Relaxed point defects in ScZrN2 (R-3m)

Each is one defect in a periodic cell, named by the atoms that it adds and removes. Nearby atoms may have rearranged, and its site needn't be the most stable one. Unless it was free, the lattice is the bulk crystal's, which may come from another functional.

One interstitial H atom (HN6Sc3Zr3), relaxed in r2SCAN with the lattice free:
13
Lattice="4.8419 2.7976 -0.0005 -4.8419 2.7976 -0.0005 0 -1.866 5.2931" pbc="T T T"
Sc 0.007 -0.008 0.037
Sc -1.618 2.79 0.036
Sc 1.615 2.814 0.036
N 1.615 0.807 1.336
N -1.499 0.993 1.324
N -0.112 3.791 1.323
H 1.615 2.805 2.021
Zr -3.227 1.824 2.656
Zr 0.032 1.88 2.651
Zr 3.199 1.88 2.651
N 0.009 0.006 3.972
N -1.62 2.804 3.971
N 1.615 2.773 4.143
